Relaxed structures from a DFT study of O on C's site next to Si on C's site in SiC (P63mc); 4H polytype

They can include metastable forms, forms that only their symmetry keeps from distorting, and reference structures, such as a clean host or a free molecule. Many lattices were held, and may come from another functional. Learned potentials proposed many of the starting structures, and made any amorphous part.

A supercell with the defect (46 C, 1 O and 49 Si atoms), relaxed in r2SCAN:
96
Lattice="9.2337 5.3311 0 -9.2337 5.3311 0 0 5.3311 10.0772" pbc="T T T"
Si -4.602 2.696 0.004
Si -6.155 5.32 0.023
Si 3.101 5.333 0.007
Si -4.611 7.984 0.024
Si 1.547 7.989 0
O -2.572 4.987 1.444
C -1.505 2.606 1.875
C 1.508 2.665 1.882
C -6.248 5.347 1.899
C 0.111 5.267 1.865
C 3.114 5.37 1.895
C 6.109 5.401 1.893
Si -1.718 7.815 1.917
C -4.747 8.031 1.905
C 1.59 7.994 1.89
C 4.663 8.144 1.904
C -0.005 10.652 1.89
Si -1.389 4.361 2.434
Si 0.011 1.752 2.514
Si 1.605 4.421 2.516
Si 4.609 4.458 2.533
Si -6.241 7.116 2.518
Si 3.138 7.164 2.523
Si 6.142 7.169 2.519
Si 1.505 9.753 2.529
Si -4.692 4.631 2.637
Si 0.176 6.991 2.586
Si -1.59 9.916 2.584
Si -3.536 6.837 2.707
C -1.566 4.465 4.334
C 1.547 4.434 4.413
C -6.174 7.096 4.416
C 3.081 7.107 4.418
C 6.142 7.118 4.413
C -4.624 9.772 4.424
C 1.527 9.762 4.419
C -0.004 12.44 4.407
C -3.139 7.106 4.526
C 0.035 7.088 4.459
C -1.549 9.807 4.462
C 4.578 9.756 4.498
Si 0.001 5.324 5.03
Si 3.078 5.334 5.046
Si -7.699 7.992 5.038
Si -1.544 7.994 5.018
Si 7.682 8.009 5.003
Si -3.097 10.673 5.046
Si 0.005 10.666 5.04
Si -3.105 5.327 5.068
Si -4.657 8.004 5.078
Si 1.551 7.994 5.062
Si 4.602 7.983 5.064
Si 3.052 10.658 5.07
C 0.001 5.321 6.911
C -4.644 7.997 6.943
C -1.527 7.982 6.906
C 1.549 7.994 6.941
C 4.61 7.973 6.945
C -6.153 10.662 6.942
C -3.086 10.651 6.919
C 0.028 10.653 6.905
C 3.078 10.658 6.949
C 6.16 10.655 6.937
C -1.541 13.338 6.892
C 1.545 13.322 6.919
Si -1.533 6.208 7.549
Si -3.077 8.855 7.515
Si 0.003 8.879 7.545
Si 6.134 8.887 7.534
Si -1.517 11.533 7.469
Si 0.016 14.217 7.523
Si 1.539 6.216 7.559
Si -6.164 8.889 7.573
Si 3.08 8.881 7.576
Si -4.609 11.536 7.585
Si 1.547 11.551 7.56
Si 4.616 11.554 7.569
C -1.483 11.515 9.317
C -1.525 6.197 9.442
C -3.058 8.833 9.38
C 0.008 8.876 9.439
C 6.122 8.898 9.404
C 1.565 11.551 9.448
C 0.029 14.216 9.404
C 1.547 6.214 9.454
C -6.156 8.889 9.462
C 3.085 8.877 9.465
C -4.563 11.511 9.518
C 4.626 11.567 9.465
Si -1.542 13.306 9.838
Si -2.957 10.589 9.922
Si 0.041 10.654 10.045
Si -1.522 7.966 10.053
Si 1.541 7.991 10.074
Si 6.158 10.664 10.075
Si 0.005 15.974 10.074

A supercell with the defect (46 C, 1 O and 49 Si atoms), relaxed in HSE06:
96
Lattice="9.2337 5.3311 0 -9.2337 5.3311 0 0 5.3311 10.0772" pbc="T T T"
Si -4.602 2.696 0.004
Si -6.155 5.32 0.022
Si 3.102 5.333 0.007
Si -4.61 7.984 0.024
Si 1.547 7.989 -0.001
O -2.572 4.987 1.444
C -1.506 2.606 1.875
C 1.507 2.666 1.882
C -6.249 5.347 1.899
C 0.112 5.267 1.865
C 3.115 5.37 1.896
C 6.108 5.402 1.893
Si -1.721 7.813 1.917
C -4.747 8.03 1.906
C 1.59 7.994 1.891
C 4.663 8.147 1.905
C -0.007 10.652 1.891
Si -1.39 4.362 2.433
Si 0.011 1.752 2.514
Si 1.606 4.421 2.516
Si 4.61 4.458 2.534
Si -6.242 7.116 2.518
Si 3.139 7.165 2.523
Si 6.141 7.17 2.519
Si 1.504 9.753 2.529
Si -4.694 4.63 2.638
Si 0.178 6.99 2.587
Si -1.592 9.917 2.586
Si -3.541 6.832 2.709
C -1.567 4.465 4.334
C 1.547 4.434 4.413
C -6.173 7.096 4.415
C 3.081 7.106 4.418
C 6.142 7.118 4.413
C -4.624 9.772 4.425
C 1.528 9.762 4.42
C -0.004 12.44 4.407
C -3.139 7.105 4.526
C 0.035 7.088 4.459
C -1.548 9.807 4.463
C 4.578 9.755 4.498
Si 0.001 5.323 5.029
Si 3.078 5.333 5.046
Si -7.699 7.992 5.037
Si -1.544 7.994 5.016
Si 7.683 8.009 5.002
Si -3.097 10.673 5.046
Si 0.006 10.666 5.04
Si -3.105 5.326 5.069
Si -4.657 8.004 5.078
Si 1.552 7.993 5.062
Si 4.602 7.983 5.064
Si 3.052 10.658 5.07
C 0.001 5.321 6.91
C -4.644 7.998 6.944
C -1.527 7.982 6.905
C 1.549 7.994 6.942
C 4.609 7.972 6.946
C -6.153 10.662 6.942
C -3.086 10.652 6.92
C 0.028 10.653 6.905
C 3.078 10.659 6.95
C 6.16 10.655 6.938
C -1.541 13.338 6.893
C 1.546 13.321 6.918
Si -1.533 6.208 7.549
Si -3.076 8.855 7.514
Si 0.003 8.879 7.545
Si 6.134 8.887 7.534
Si -1.517 11.533 7.468
Si 0.016 14.218 7.523
Si 1.539 6.216 7.559
Si -6.164 8.889 7.573
Si 3.08 8.881 7.576
Si -4.609 11.536 7.586
Si 1.547 11.551 7.56
Si 4.616 11.555 7.569
C -1.482 11.516 9.316
C -1.525 6.198 9.442
C -3.058 8.832 9.38
C 0.008 8.876 9.439
C 6.122 8.898 9.404
C 1.565 11.551 9.448
C 0.029 14.217 9.404
C 1.547 6.214 9.454
C -6.156 8.889 9.462
C 3.086 8.877 9.466
C -4.563 11.511 9.518
C 4.627 11.568 9.466
Si -1.542 13.306 9.835
Si -2.956 10.589 9.922
Si 0.041 10.655 10.045
Si -1.522 7.967 10.053
Si 1.541 7.991 10.073
Si 6.159 10.665 10.075
Si 0.005 15.975 10.073

A supercell with the defect (46 C, 1 O and 49 Si atoms), relaxed in PBEsol:
96
Lattice="9.2337 5.3311 0 -9.2337 5.3311 0 0 5.3311 10.0772" pbc="T T T"
Si -4.603 2.694 0.004
Si -6.156 5.32 0.021
Si 3.101 5.333 0.007
Si -4.61 7.985 0.023
Si 1.547 7.989 0
O -2.603 4.989 1.463
C -1.508 2.606 1.876
C 1.507 2.666 1.881
C -6.246 5.345 1.896
C 0.107 5.269 1.865
C 3.115 5.371 1.895
C 6.107 5.402 1.892
Si -1.726 7.813 1.921
C -4.745 8.031 1.904
C 1.591 7.994 1.889
C 4.662 8.145 1.903
C -0.004 10.651 1.89
Si -1.391 4.361 2.443
Si 0.011 1.752 2.515
Si 1.607 4.421 2.516
Si 4.611 4.457 2.533
Si -6.239 7.114 2.517
Si 3.141 7.165 2.522
Si 6.14 7.168 2.519
Si 1.506 9.752 2.528
Si -4.687 4.622 2.631
Si 0.18 6.992 2.587
Si -1.59 9.92 2.586
Si -3.544 6.821 2.707
C -1.566 4.465 4.337
C 1.547 4.434 4.413
C -6.17 7.095 4.412
C 3.081 7.106 4.416
C 6.143 7.117 4.413
C -4.624 9.771 4.423
C 1.529 9.762 4.418
C -0.003 12.441 4.407
C -3.134 7.107 4.525
C 0.036 7.089 4.46
C -1.547 9.808 4.463
C 4.581 9.753 4.495
Si 0.001 5.323 5.03
Si 3.078 5.334 5.046
Si -7.698 7.991 5.036
Si -1.541 7.994 5.012
Si 7.683 8.009 5.003
Si -3.097 10.673 5.046
Si 0.008 10.667 5.04
Si -3.103 5.326 5.069
Si -4.656 8.004 5.075
Si 1.553 7.994 5.063
Si 4.603 7.981 5.065
Si 3.055 10.657 5.068
C 0.001 5.321 6.91
C -4.644 7.997 6.942
C -1.526 7.982 6.904
C 1.549 7.995 6.942
C 4.61 7.971 6.947
C -6.153 10.662 6.942
C -3.087 10.651 6.921
C 0.03 10.653 6.906
C 3.079 10.658 6.948
C 6.16 10.655 6.938
C -1.541 13.338 6.894
C 1.547 13.32 6.917
Si -1.533 6.209 7.549
Si -3.076 8.854 7.512
Si 0.002 8.879 7.546
Si 6.134 8.887 7.534
Si -1.518 11.533 7.468
Si 0.017 14.217 7.522
Si 1.538 6.217 7.559
Si -6.164 8.889 7.573
Si 3.08 8.882 7.576
Si -4.61 11.536 7.587
Si 1.548 11.551 7.561
Si 4.617 11.555 7.568
C -1.483 11.516 9.321
C -1.524 6.198 9.442
C -3.059 8.832 9.381
C 0.007 8.877 9.439
C 6.122 8.899 9.405
C 1.565 11.55 9.449
C 0.031 14.218 9.404
C 1.547 6.215 9.454
C -6.156 8.889 9.461
C 3.086 8.878 9.466
C -4.566 11.512 9.518
C 4.627 11.567 9.465
Si -1.541 13.309 9.836
Si -2.964 10.592 9.918
Si 0.038 10.655 10.047
Si -1.522 7.968 10.055
Si 1.541 7.992 10.073
Si 6.159 10.664 10.075
Si 0.007 15.975 10.074

A supercell with the defect (46 C, 1 O and 49 Si atoms), relaxed in RPBE:
96
Lattice="9.2337 5.3311 0 -9.2337 5.3311 0 0 5.3311 10.0772" pbc="T T T"
Si -4.603 2.694 0.005
Si -6.156 5.32 0.02
Si 3.101 5.333 0.007
Si -4.61 7.985 0.023
Si 1.547 7.989 0
O -2.61 4.992 1.468
C -1.508 2.606 1.876
C 1.507 2.666 1.881
C -6.246 5.344 1.895
C 0.106 5.269 1.864
C 3.115 5.372 1.895
C 6.108 5.402 1.892
Si -1.729 7.812 1.923
C -4.744 8.033 1.902
C 1.59 7.994 1.889
C 4.662 8.147 1.905
C -0.005 10.65 1.889
Si -1.39 4.36 2.444
Si 0.011 1.751 2.515
Si 1.607 4.422 2.516
Si 4.611 4.458 2.533
Si -6.238 7.114 2.517
Si 3.14 7.165 2.522
Si 6.139 7.168 2.519
Si 1.506 9.752 2.528
Si -4.686 4.629 2.632
Si 0.177 6.993 2.586
Si -1.59 9.917 2.585
Si -3.546 6.822 2.709
C -1.566 4.465 4.337
C 1.547 4.434 4.413
C -6.17 7.095 4.413
C 3.082 7.105 4.416
C 6.143 7.117 4.413
C -4.623 9.771 4.423
C 1.529 9.762 4.418
C -0.003 12.441 4.407
C -3.133 7.107 4.526
C 0.036 7.089 4.459
C -1.547 9.808 4.463
C 4.582 9.752 4.496
Si 0.002 5.323 5.03
Si 3.078 5.333 5.045
Si -7.697 7.991 5.036
Si -1.54 7.995 5.012
Si 7.683 8.009 5.004
Si -3.096 10.673 5.045
Si 0.008 10.667 5.04
Si -3.103 5.326 5.068
Si -4.655 8.004 5.075
Si 1.553 7.994 5.062
Si 4.603 7.981 5.064
Si 3.055 10.657 5.068
C 0.001 5.321 6.91
C -4.644 7.997 6.943
C -1.526 7.983 6.904
C 1.549 7.994 6.941
C 4.61 7.971 6.947
C -6.153 10.662 6.942
C -3.087 10.651 6.921
C 0.03 10.653 6.906
C 3.08 10.658 6.948
C 6.161 10.655 6.938
C -1.541 13.338 6.894
C 1.547 13.32 6.917
Si -1.532 6.209 7.549
Si -3.076 8.854 7.512
Si 0.003 8.879 7.546
Si 6.135 8.886 7.535
Si -1.517 11.533 7.468
Si 0.016 14.217 7.523
Si 1.539 6.216 7.559
Si -6.164 8.889 7.573
Si 3.081 8.881 7.576
Si -4.61 11.536 7.587
Si 1.548 11.551 7.561
Si 4.617 11.554 7.568
C -1.483 11.516 9.322
C -1.524 6.198 9.442
C -3.059 8.831 9.381
C 0.007 8.877 9.439
C 6.122 8.899 9.405
C 1.565 11.551 9.449
C 0.031 14.217 9.405
C 1.547 6.215 9.453
C -6.156 8.888 9.461
C 3.086 8.878 9.465
C -4.566 11.512 9.517
C 4.627 11.567 9.465
Si -1.541 13.309 9.839
Si -2.965 10.592 9.916
Si 0.039 10.655 10.046
Si -1.522 7.967 10.054
Si 1.542 7.991 10.073
Si 6.159 10.664 10.075
Si 0.006 15.975 10.074

A supercell with the defect (78 C, 1 O and 81 Si atoms), relaxed in r2SCAN:
160
Lattice="-6.1558 10.6622 0 7.6948 -2.6655 -10.0772 -12.3116 -5.3311 0" pbc="T T T"
Si 0.005 -5.333 -10.073
Si -1.521 -2.666 -10.076
Si 1.551 -2.654 -10.072
Si -9.23 -0.016 -10.059
Si 0.008 0.004 -10.074
Si 3.094 0.029 -10.072
Si -7.695 2.657 -10.076
Si -4.623 2.658 -10.074
Si -1.545 2.665 -10.072
Si 1.539 2.66 -10.061
O -7.198 -3.018 -8.625
C -6.104 -5.39 -8.203
C -3.057 -5.35 -8.191
C -4.498 -2.74 -8.207
C -1.501 -2.667 -8.187
C 1.562 -2.627 -8.186
C 4.607 -2.631 -8.194
Si -6.33 -0.194 -8.163
C -9.369 0.028 -8.178
C -3.025 -0.007 -8.186
C 0.022 0.011 -8.187
C 3.122 0.133 -8.174
C -10.774 2.653 -8.189
C -7.731 2.701 -8.184
C -4.621 2.678 -8.183
C -1.575 2.668 -8.185
C 1.445 2.696 -8.187
C -6.151 5.339 -8.186
C -3.097 5.35 -8.191
C -0.077 5.357 -8.195
Si -4.589 -6.252 -7.561
Si -6.005 -3.638 -7.636
Si -3.008 -3.598 -7.559
Si 0.029 -3.54 -7.558
Si -1.496 -0.889 -7.555
Si 1.577 -0.833 -7.557
Si 4.624 -0.846 -7.564
Si -0.04 1.781 -7.557
Si -1.58 4.448 -7.563
Si -7.696 4.452 -7.555
Si -4.618 4.455 -7.56
Si 1.43 4.475 -7.566
Si -3.075 7.128 -7.565
Si -0.02 7.129 -7.565
Si -4.441 -1.015 -7.484
Si -9.251 1.774 -7.542
Si -3.097 1.768 -7.549
Si -6.193 1.901 -7.488
Si 3.005 1.968 -7.45
Si -8.156 -1.157 -7.366
C -7.701 -6.205 -5.673
C -3.072 -3.564 -5.662
C -6.183 -3.53 -5.736
C -10.791 -0.889 -5.668
C -1.532 -0.891 -5.659
C 1.542 -0.888 -5.662
C -12.318 1.784 -5.672
C -3.091 1.77 -5.656
C -0.014 1.774 -5.663
C -10.772 4.447 -5.666
C -7.696 4.445 -5.654
C -4.623 4.443 -5.667
C -1.552 4.441 -5.67
C -6.154 7.107 -5.665
C -3.079 7.112 -5.672
C -9.272 -3.562 -5.589
C -4.585 -0.908 -5.607
C -9.239 1.779 -5.648
C -6.168 1.806 -5.61
C -7.757 -0.892 -5.542
Si -6.164 -5.318 -5.068
Si -3.087 5.332 -5.056
Si -0.007 5.331 -5.059
Si -1.542 8.009 -5.059
Si -7.72 -2.672 -4.999
Si -4.616 -2.677 -5.035
Si -1.536 -2.668 -5.036
Si -9.269 0.012 -4.989
Si -6.165 -0.001 -5.04
Si -3.065 -0.002 -5.014
Si 0.004 -0.001 -5.038
Si 3.069 -0.002 -5.028
Si -10.776 2.668 -5.043
Si -7.706 2.675 -5.011
Si -4.623 2.671 -5.027
Si -1.547 2.661 -5.048
Si 1.512 2.669 -5.015
Si -9.232 5.328 -5.031
Si -6.154 5.333 -5.034
Si -4.619 7.992 -5.047
C -9.232 -5.333 -3.151
C -12.293 -0.01 -3.184
C 0.007 -0.01 -3.151
C -13.852 2.672 -3.175
C -10.768 2.665 -3.161
C -4.62 2.662 -3.152
C -1.529 2.653 -3.167
C -12.311 5.345 -3.176
C -3.078 5.317 -3.175
C -4.624 7.979 -3.158
C -10.776 -2.667 -3.136
C -7.689 -2.68 -3.122
C -4.623 -2.678 -3.148
C -9.247 0.005 -3.116
C -6.153 -0.002 -3.143
C -3.072 0.001 -3.135
C -7.699 2.668 -3.13
C -9.234 5.328 -3.143
C -6.15 5.331 -3.138
C -7.697 7.993 -3.149
Si -13.828 0.87 -2.605
Si -3.071 3.524 -2.559
Si -15.411 3.558 -2.552
Si -12.296 3.567 -2.561
Si -7.694 -4.453 -2.511
Si -10.77 -4.449 -2.516
Si -12.31 -1.781 -2.526
Si -9.233 -1.78 -2.508
Si -6.154 -1.778 -2.51
Si -3.081 -1.78 -2.521
Si -10.774 0.893 -2.516
Si -7.692 0.888 -2.509
Si -4.615 0.891 -2.511
Si -1.528 0.878 -2.52
Si -9.235 3.554 -2.509
Si -6.153 3.553 -2.511
Si -10.774 6.216 -2.515
Si -7.695 6.218 -2.513
Si -4.602 6.206 -2.511
Si -6.156 8.875 -2.518
C -13.792 0.847 -0.757
C -3.054 3.5 -0.695
C -15.423 3.56 -0.681
C -12.286 3.565 -0.676
C -10.768 -4.452 -0.624
C -12.297 -1.789 -0.633
C -9.227 -1.781 -0.617
C -6.154 -1.77 -0.618
C -10.752 0.891 -0.627
C -7.683 0.892 -0.618
C -4.61 0.906 -0.613
C -1.522 0.866 -0.631
C -9.23 3.554 -0.617
C -6.149 3.559 -0.62
C -13.85 6.212 -0.617
C -10.777 6.219 -0.621
C -7.691 6.22 -0.621
C -4.558 6.179 -0.57
C -9.242 8.888 -0.629
C -6.154 8.862 -0.626
Si -13.855 2.642 -0.242
Si -2.957 5.256 -0.152
Si -10.761 -2.678 0
Si -12.27 -0.011 -0.025
Si -3.077 0.007 -0.003
Si -1.516 2.635 -0.02
Si -10.769 2.662 0
Si -10.778 7.999 0
Si -7.709 7.999 -0.003
Si -6.145 10.643 0.001
